Relaxed surfaces of Ta6Ru6Te23As (Cm)

Miller indices refer to the conventional cell with roughly a = 14.6 Å, b = 11.1 Å, c = 12.5 Å, beta = 102.8°. A slab's termination, or an adsorbate's site, needn't be the most stable one. Unless it was free, the lattice is the bulk crystal's, which may come from another functional.

A (100) slab (2 As, 12 Ru, 12 Ta and 46 Te atoms), relaxed in RPBE with the first 24 atoms held:
72
Lattice="10.9613 0 0 0 12.6866 0 0 0 26.2138" pbc="T T F"
Te 3.641 4.475 10.817
Te 7.32 4.475 10.817
Te 0 4.245 11.037
Te 0 10.726 11.024
Te 3.625 10.699 11.077
Te 7.337 10.699 11.077
Te 1.941 1.384 11.498
Te 9.021 1.384 11.498
Te 1.782 7.474 11.563
Te 5.481 7.52 11.61
Te 9.179 7.474 11.563
Te 5.481 1.292 11.716
Te 5.481 4.754 14.497
Te 1.768 11.325 14.616
Te 5.481 11.271 14.573
Te 9.194 11.325 14.616
Te 1.927 4.639 14.702
Te 9.034 4.639 14.702
Te 0 8.04 15.147
Te 3.629 8.058 15.094
Te 7.332 8.058 15.094
Te 3.595 1.585 15.353
Te 7.366 1.585 15.353
As 0 1.834 15.402
Te 0 6.401 7.431
Te 0 0.257 7.5
Te 3.717 0.296 7.549
Te 7.244 0.296 7.549
Te 3.555 6.29 7.634
Te 7.407 6.29 7.634
Te 1.851 9.703 7.995
Te 5.481 9.681 8.049
Te 9.11 9.703 7.995
Te 1.884 3.236 8.272
Te 9.077 3.236 8.272
As 5.481 3.488 8.347
Ru 1.552 5.733 9.462
Ru 9.409 5.733 9.462
Ru 5.481 5.863 9.463
Ta 0 8.177 9.539
Ta 1.839 12.298 9.466
Ta 9.123 12.298 9.466
Ta 3.648 8.113 9.626
Ta 7.313 8.113 9.626
Ta 5.481 12.235 9.577
Ru 0 1.881 9.675
Ru 3.947 1.977 9.688
Ru 7.015 1.977 9.688
Ru 3.93 4.085 16.531
Ru 7.031 4.085 16.531
Ru 0 4.204 16.521
Ta 3.642 10.642 16.536
Ta 7.319 10.642 16.536
Ta 5.481 6.529 16.611
Ta 0 10.591 16.648
Ru 5.481 0.231 16.743
Ru 1.528 0.335 16.745
Ru 9.434 0.335 16.745
Ta 1.832 6.46 16.695
Ta 9.129 6.46 16.695
Te 1.838 2.825 17.901
Te 9.123 2.825 17.901
Te 5.481 2.592 18.107
Te 5.481 9.08 18.119
Te 1.855 9.053 18.173
Te 9.107 9.053 18.173
Te 3.701 5.818 18.631
Te 7.261 5.818 18.631
Te 3.534 12.416 18.559
Te 7.428 12.416 18.559
Te 0 5.851 18.679
Te 0 12.335 18.784

A (100) slab (2 As, 12 Ru, 12 Ta and 46 Te atoms), relaxed in RPBE with the first 36 atoms held:
72
Lattice="10.9613 0 0 0 12.6866 0 0 0 26.2138" pbc="T T F"
Te 0 6.401 6.181
Te 0 0.257 6.25
Te 3.717 0.296 6.299
Te 7.244 0.296 6.299
Te 3.555 6.29 6.384
Te 7.407 6.29 6.384
Te 1.851 9.703 6.745
Te 9.11 9.703 6.745
Te 5.481 9.681 6.799
Te 1.884 3.236 7.022
Te 9.077 3.236 7.022
As 5.481 3.488 7.097
Ru 1.552 5.733 8.212
Ru 9.409 5.733 8.212
Ru 5.481 5.863 8.213
Ta 1.839 12.298 8.216
Ta 9.123 12.298 8.216
Ta 0 8.177 8.289
Ta 5.481 12.235 8.327
Ru 0 1.881 8.425
Ru 3.947 1.977 8.438
Ru 7.015 1.977 8.438
Ta 3.648 8.113 8.376
Ta 7.313 8.113 8.376
Te 3.641 4.475 9.567
Te 7.32 4.475 9.567
Te 0 4.245 9.787
Te 0 10.726 9.774
Te 3.625 10.699 9.827
Te 7.337 10.699 9.827
Te 1.941 1.384 10.248
Te 9.021 1.384 10.248
Te 1.782 7.474 10.313
Te 9.179 7.474 10.313
Te 5.481 7.52 10.36
Te 5.481 1.292 10.466
Te 5.481 4.719 15.573
Te 5.481 11.273 15.606
Te 1.76 11.313 15.669
Te 9.202 11.313 15.669
Te 1.923 4.622 15.785
Te 9.038 4.622 15.785
Te 3.626 8.023 16.115
Te 7.335 8.023 16.115
Te 0 8.016 16.191
Te 3.59 1.576 16.393
Te 7.371 1.576 16.393
As 0 1.83 16.498
Ru 3.926 4.063 17.605
Ru 7.035 4.063 17.605
Ru 0 4.199 17.613
Ta 3.644 10.616 17.57
Ta 7.318 10.616 17.57
Ta 5.481 6.511 17.67
Ta 0 10.57 17.708
Ru 5.481 0.21 17.783
Ru 1.534 0.313 17.812
Ru 9.428 0.313 17.812
Ta 1.832 6.454 17.771
Ta 9.13 6.454 17.771
Te 1.84 2.805 18.982
Te 9.121 2.805 18.982
Te 5.481 2.562 19.17
Te 1.861 9.046 19.232
Te 9.1 9.046 19.232
Te 5.481 9.06 19.159
Te 3.546 12.39 19.599
Te 7.416 12.39 19.599
Te 3.703 5.808 19.698
Te 7.258 5.808 19.698
Te 0 5.856 19.761
Te 0 12.319 19.845

A (100) slab with H added as an adsorbate (2 As, 1 H, 12 Ru, 12 Ta and 46 Te atoms), relaxed in RPBE with the first 36 atoms held:
73
Lattice="10.9613 0 0 0 12.6866 0 0 0 26.2138" pbc="T T F"
Te 0 12.335 6.18
Te 3.701 5.818 6.333
Te 7.261 5.818 6.333
Te 0 5.851 6.285
Te 3.534 12.416 6.405
Te 7.428 12.416 6.405
Te 1.855 9.053 6.79
Te 5.481 9.08 6.845
Te 9.107 9.053 6.79
Te 5.481 2.592 6.857
Te 1.838 2.825 7.063
Te 9.123 2.825 7.063
Ru 5.481 0.231 8.221
Ru 1.528 0.335 8.219
Ru 9.434 0.335 8.219
Ta 1.832 6.46 8.268
Ta 9.129 6.46 8.268
Ta 0 10.591 8.316
Ru 3.93 4.085 8.433
Ru 7.031 4.085 8.433
Ru 0 4.204 8.443
Ta 5.481 6.529 8.353
Ta 3.642 10.642 8.428
Ta 7.319 10.642 8.428
Te 3.595 1.585 9.611
Te 7.366 1.585 9.611
As 0 1.834 9.562
Te 0 8.04 9.817
Te 3.629 8.058 9.869
Te 7.332 8.058 9.869
Te 1.927 4.639 10.262
Te 9.034 4.639 10.262
Te 1.768 11.325 10.348
Te 9.194 11.325 10.348
Te 5.481 11.271 10.391
Te 5.481 4.754 10.466
Te 5.423 1.363 15.532
Te 1.717 7.56 15.639
Te 5.423 7.567 15.605
Te 9.129 7.56 15.639
Te 1.88 1.44 15.76
Te 8.964 1.44 15.762
Te 3.567 10.789 16.121
Te 7.279 10.789 16.121
Te 10.903 4.296 16.165
Te 10.903 10.813 16.184
Te 3.546 4.535 16.29
Te 7.299 4.535 16.29
Ru 10.904 1.959 17.571
Ru 3.875 2.068 17.56
Ru 6.968 2.069 17.561
Ta 3.585 8.195 17.57
Ta 7.261 8.196 17.57
Ru 1.496 5.802 17.725
Ru 9.349 5.802 17.725
Ru 5.422 5.875 17.727
Ta 10.903 8.26 17.671
Ta 5.423 12.297 17.664
Ta 1.773 12.346 17.783
Ta 9.073 12.346 17.783
As 5.421 3.594 18.751
Te 1.817 3.336 18.963
Te 9.028 3.336 18.962
Te 5.423 9.74 19.156
Te 1.8 9.757 19.231
Te 9.046 9.757 19.231
Te 3.496 6.361 19.543
Te 7.349 6.361 19.543
Te 10.903 0.323 19.744
Te 3.653 0.374 19.682
Te 7.192 0.373 19.682
Te 10.903 6.46 19.761
H 5.422 3.469 20.288

A (100) slab with H added as an adsorbate (2 As, 1 H, 12 Ru, 12 Ta and 46 Te atoms), relaxed in RPBE with the first 36 atoms held:
73
Lattice="10.9613 0 0 0 12.6866 0 0 0 26.2138" pbc="T T F"
Te 0 6.401 6.181
Te 0 0.257 6.25
Te 3.717 0.296 6.299
Te 7.244 0.296 6.299
Te 3.555 6.29 6.384
Te 7.407 6.29 6.384
Te 1.851 9.703 6.745
Te 9.11 9.703 6.745
Te 5.481 9.681 6.799
Te 1.884 3.236 7.022
Te 9.077 3.236 7.022
As 5.481 3.488 7.097
Ru 1.552 5.733 8.212
Ru 9.409 5.733 8.212
Ru 5.481 5.863 8.213
Ta 1.839 12.298 8.216
Ta 9.123 12.298 8.216
Ta 0 8.177 8.289
Ta 5.481 12.235 8.327
Ru 0 1.881 8.425
Ru 3.947 1.977 8.438
Ru 7.015 1.977 8.438
Ta 3.648 8.113 8.376
Ta 7.313 8.113 8.376
Te 3.641 4.475 9.567
Te 7.32 4.475 9.567
Te 0 4.245 9.787
Te 0 10.726 9.774
Te 3.625 10.699 9.827
Te 7.337 10.699 9.827
Te 1.941 1.384 10.248
Te 9.021 1.384 10.248
Te 1.782 7.474 10.313
Te 9.179 7.474 10.313
Te 5.481 7.52 10.36
Te 5.481 1.292 10.466
Te 5.481 11.083 15.546
Te 5.481 4.492 15.563
Te 1.726 11.137 15.561
Te 9.235 11.137 15.561
Te 1.919 4.422 15.783
Te 9.042 4.422 15.783
Te 3.637 7.812 16.12
Te 7.325 7.812 16.12
Te 0 7.789 16.167
Te 3.588 1.378 16.361
Te 7.373 1.378 16.361
As 0 1.635 16.425
Ta 3.567 10.461 17.462
Ta 7.394 10.461 17.462
Ru 3.924 3.838 17.604
Ru 7.037 3.838 17.604
Ru 0 3.988 17.605
Ta 0 10.36 17.627
Ta 5.481 6.218 17.688
Ru 5.481 12.685 17.734
Ru 1.53 0.093 17.757
Ru 9.431 0.093 17.757
Ta 1.829 6.238 17.786
Ta 9.132 6.238 17.786
Te 5.481 8.844 18.872
Te 1.828 2.563 18.959
Te 9.133 2.563 18.959
Te 5.481 2.318 19.15
Te 1.847 8.844 19.184
Te 9.115 8.844 19.184
Te 3.536 12.161 19.544
Te 7.425 12.161 19.544
Te 3.69 5.564 19.718
Te 7.271 5.564 19.718
Te 0 5.634 19.772
Te 0 12.087 19.786
H 5.481 9.116 20.558

A (100) slab with H added as an adsorbate (2 As, 1 H, 12 Ru, 12 Ta and 46 Te atoms), relaxed in RPBE with the first 36 atoms held:
73
Lattice="10.9613 0 0 0 12.6866 0 0 0 26.2138" pbc="T T F"
Te 0 12.335 6.18
Te 3.701 5.818 6.333
Te 7.261 5.818 6.333
Te 0 5.851 6.285
Te 3.534 12.416 6.405
Te 7.428 12.416 6.405
Te 1.855 9.053 6.79
Te 5.481 9.08 6.845
Te 9.107 9.053 6.79
Te 5.481 2.592 6.857
Te 1.838 2.825 7.063
Te 9.123 2.825 7.063
Ru 5.481 0.231 8.221
Ru 1.528 0.335 8.219
Ru 9.434 0.335 8.219
Ta 1.832 6.46 8.268
Ta 9.129 6.46 8.268
Ta 0 10.591 8.316
Ru 3.93 4.085 8.433
Ru 7.031 4.085 8.433
Ru 0 4.204 8.443
Ta 5.481 6.529 8.353
Ta 3.642 10.642 8.428
Ta 7.319 10.642 8.428
Te 3.595 1.585 9.611
Te 7.366 1.585 9.611
As 0 1.834 9.562
Te 0 8.04 9.817
Te 3.629 8.058 9.869
Te 7.332 8.058 9.869
Te 1.927 4.639 10.262
Te 9.034 4.639 10.262
Te 1.768 11.325 10.348
Te 9.194 11.325 10.348
Te 5.481 11.271 10.391
Te 5.481 4.754 10.466
Te 5.481 1.283 15.641
Te 1.778 7.462 15.732
Te 5.481 7.484 15.695
Te 9.183 7.462 15.732
Te 1.934 1.405 15.848
Te 9.027 1.405 15.848
Te 3.612 10.718 16.193
Te 7.35 10.718 16.193
Te 0 4.253 16.277
Te 0 10.75 16.259
Te 3.665 4.456 16.539
Te 7.297 4.456 16.539
Ru 0 1.911 17.675
Ru 3.956 1.952 17.685
Ru 7.006 1.952 17.685
Ta 3.642 8.146 17.655
Ta 7.319 8.146 17.655
Ta 0 8.195 17.75
Ta 5.481 12.187 17.749
Ru 1.553 5.746 17.848
Ru 9.408 5.746 17.848
Ru 5.481 5.896 17.92
Ta 1.825 12.296 17.855
Ta 9.136 12.296 17.855
Te 1.89 3.266 19.069
Te 9.072 3.266 19.069
H 5.481 4.712 19.168
As 5.481 3.001 19.302
Te 1.843 9.709 19.305
Te 5.481 9.67 19.258
Te 9.118 9.709 19.305
Te 3.515 6.4 19.693
Te 7.447 6.4 19.693
Te 3.704 0.208 19.79
Te 7.257 0.208 19.79
Te 0 0.257 19.827
Te 0 6.422 19.868

A (100) slab with CO added as an adsorbate (2 As, 1 C, 1 O, 12 Ru, 12 Ta and 46 Te atoms), relaxed in RPBE with the first 36 atoms held:
74
Lattice="10.9613 0 0 0 12.6866 0 0 0 26.2138" pbc="T T F"
Te 0 12.335 6.18
Te 3.701 5.818 6.333
Te 7.261 5.818 6.333
Te 0 5.851 6.285
Te 3.534 12.416 6.405
Te 7.428 12.416 6.405
Te 1.855 9.053 6.79
Te 5.481 9.08 6.845
Te 9.107 9.053 6.79
Te 5.481 2.592 6.857
Te 1.838 2.825 7.063
Te 9.123 2.825 7.063
Ru 5.481 0.231 8.221
Ru 1.528 0.335 8.219
Ru 9.434 0.335 8.219
Ta 1.832 6.46 8.268
Ta 9.129 6.46 8.268
Ta 0 10.591 8.316
Ru 3.93 4.085 8.433
Ru 7.031 4.085 8.433
Ru 0 4.204 8.443
Ta 5.481 6.529 8.353
Ta 3.642 10.642 8.428
Ta 7.319 10.642 8.428
Te 3.595 1.585 9.611
Te 7.366 1.585 9.611
As 0 1.834 9.562
Te 0 8.04 9.817
Te 3.629 8.058 9.869
Te 7.332 8.058 9.869
Te 1.927 4.639 10.262
Te 9.034 4.639 10.262
Te 1.768 11.325 10.348
Te 9.194 11.325 10.348
Te 5.481 11.271 10.391
Te 5.481 4.754 10.466
Te 5.481 7.822 15.295
Te 5.481 1.665 15.422
Te 1.708 7.759 15.426
Te 9.253 7.759 15.426
Te 1.951 1.729 15.643
Te 9.01 1.729 15.643
Te 0 4.53 16.001
Te 0 11.121 16.07
Te 3.627 11.097 16.067
Te 7.334 11.097 16.067
Te 3.657 4.803 16.25
Te 7.304 4.803 16.25
C 5.481 8.446 17.419
Ta 3.439 8.504 17.405
Ta 7.522 8.504 17.405
Ru 0 2.223 17.45
Ru 3.949 2.362 17.457
Ru 7.012 2.362 17.457
Ru 5.481 6.308 17.541
Ta 0 8.544 17.491
Ru 1.538 6.045 17.563
Ru 9.424 6.045 17.563
Ta 5.481 12.656 17.568
Ta 1.813 12.665 17.687
Ta 9.148 12.665 17.687
Te 1.871 3.609 18.842
Te 9.091 3.609 18.842
As 5.481 3.899 18.776
Te 1.801 10.071 19.141
Te 5.481 10.126 19.119
Te 9.16 10.071 19.141
Te 3.508 6.639 19.397
Te 7.453 6.639 19.397
Te 3.709 0.665 19.602
Te 7.252 0.665 19.602
Te 0 6.752 19.589
Te 0 0.639 19.664
O 5.481 9.827 20.946

A (100) slab with CO added as an adsorbate (2 As, 1 C, 1 O, 12 Ru, 12 Ta and 46 Te atoms), relaxed in RPBE with the first 36 atoms held:
74
Lattice="10.9613 0 0 0 12.6866 0 0 0 26.2138" pbc="T T F"
Te 0 12.335 6.18
Te 3.701 5.818 6.333
Te 7.261 5.818 6.333
Te 0 5.851 6.285
Te 3.534 12.416 6.405
Te 7.428 12.416 6.405
Te 1.855 9.053 6.79
Te 5.481 9.08 6.845
Te 9.107 9.053 6.79
Te 5.481 2.592 6.857
Te 1.838 2.825 7.063
Te 9.123 2.825 7.063
Ru 5.481 0.231 8.221
Ru 1.528 0.335 8.219
Ru 9.434 0.335 8.219
Ta 1.832 6.46 8.268
Ta 9.129 6.46 8.268
Ta 0 10.591 8.316
Ru 3.93 4.085 8.433
Ru 7.031 4.085 8.433
Ru 0 4.204 8.443
Ta 5.481 6.529 8.353
Ta 3.642 10.642 8.428
Ta 7.319 10.642 8.428
Te 3.595 1.585 9.611
Te 7.366 1.585 9.611
As 0 1.834 9.562
Te 0 8.04 9.817
Te 3.629 8.058 9.869
Te 7.332 8.058 9.869
Te 1.927 4.639 10.262
Te 9.034 4.639 10.262
Te 1.768 11.325 10.348
Te 9.194 11.325 10.348
Te 5.481 11.271 10.391
Te 5.481 4.754 10.466
Te 5.506 1.539 15.474
Te 5.506 7.757 15.55
Te 1.801 7.708 15.612
Te 9.21 7.708 15.612
Te 1.962 1.61 15.719
Te 9.049 1.61 15.719
Te 0.025 4.464 16.143
Te 3.644 10.952 16.093
Te 7.367 10.952 16.093
Te 0.025 10.968 16.166
Te 3.665 4.706 16.333
Te 7.347 4.706 16.332
Ru 0.025 2.114 17.534
Ru 3.973 2.219 17.509
Ru 7.039 2.219 17.508
Ta 3.673 8.351 17.538
Ta 7.339 8.351 17.538
Ta 0.025 8.411 17.641
Ta 5.506 12.473 17.61
Ru 1.58 5.963 17.708
Ru 9.432 5.963 17.708
Ru 5.506 6.101 17.7
Ta 1.863 12.522 17.748
Ta 9.148 12.522 17.748
As 5.506 3.74 18.817
Te 1.915 3.481 18.924
Te 9.097 3.481 18.924
Te 5.506 9.911 19.115
Te 1.88 9.919 19.192
Te 9.131 9.919 19.192
Te 3.583 6.522 19.528
Te 7.429 6.522 19.528
Te 3.747 0.527 19.648
Te 7.265 0.527 19.648
Te 0.025 0.486 19.71
Te 0.025 6.62 19.739
O 5.581 12.043 23.742
C 5.622 10.997 24.193

A (100) slab (2 As, 12 Ru, 12 Ta and 46 Te atoms), relaxed in RPBE with the first 36 atoms held:
72
Lattice="10.9613 0 0 0 12.6866 0 0 0 26.2138" pbc="T T F"
Te 0 12.335 6.18
Te 3.701 5.818 6.333
Te 7.261 5.818 6.333
Te 0 5.851 6.285
Te 3.534 12.416 6.405
Te 7.428 12.416 6.405
Te 1.855 9.053 6.79
Te 5.481 9.08 6.845
Te 9.107 9.053 6.79
Te 5.481 2.592 6.857
Te 1.838 2.825 7.063
Te 9.123 2.825 7.063
Ru 5.481 0.231 8.221
Ru 1.528 0.335 8.219
Ru 9.434 0.335 8.219
Ta 1.832 6.46 8.268
Ta 9.129 6.46 8.268
Ta 0 10.591 8.316
Ru 3.93 4.085 8.433
Ru 7.031 4.085 8.433
Ru 0 4.204 8.443
Ta 5.481 6.529 8.353
Ta 3.642 10.642 8.428
Ta 7.319 10.642 8.428
Te 3.595 1.585 9.611
Te 7.366 1.585 9.611
As 0 1.834 9.562
Te 0 8.04 9.817
Te 3.629 8.058 9.869
Te 7.332 8.058 9.869
Te 1.927 4.639 10.262
Te 9.034 4.639 10.262
Te 1.768 11.325 10.348
Te 9.194 11.325 10.348
Te 5.481 11.271 10.391
Te 5.481 4.754 10.466
Te 5.506 1.539 15.474
Te 5.506 7.757 15.55
Te 1.801 7.708 15.612
Te 9.21 7.708 15.612
Te 1.962 1.61 15.719
Te 9.049 1.61 15.719
Te 0.025 4.464 16.143
Te 3.644 10.952 16.093
Te 7.367 10.952 16.093
Te 0.025 10.968 16.166
Te 3.665 4.706 16.333
Te 7.347 4.706 16.332
Ru 0.025 2.114 17.534
Ru 3.973 2.219 17.509
Ru 7.039 2.219 17.508
Ta 3.673 8.351 17.538
Ta 7.339 8.351 17.538
Ta 0.025 8.411 17.641
Ta 5.506 12.473 17.61
Ru 1.58 5.963 17.708
Ru 9.432 5.963 17.708
Ru 5.506 6.101 17.7
Ta 1.863 12.522 17.748
Ta 9.148 12.522 17.748
As 5.506 3.74 18.817
Te 1.915 3.481 18.924
Te 9.097 3.481 18.924
Te 5.506 9.911 19.115
Te 1.88 9.919 19.192
Te 9.131 9.919 19.192
Te 3.583 6.522 19.528
Te 7.429 6.522 19.528
Te 3.747 0.527 19.648
Te 7.265 0.527 19.648
Te 0.025 0.486 19.71
Te 0.025 6.62 19.739
